Relaxed crystal structures

Ag2SiTe2Se (Cmc21), relaxed in r2SCAN+rVV10:
{"group": "Cmc2_1", "cell": {"a": 13.035, "b": 7.463, "c": 6.873}, "sites": [["Ag", "8b", 0.1475, 0.1585, 0], ["Si", "4a", 0, 0.355, 0.4885], ["Te", "8b", 0.1591, 0.1973, 0.3965], ["Se", "4a", 0, 0.3593, 0.8442]]}
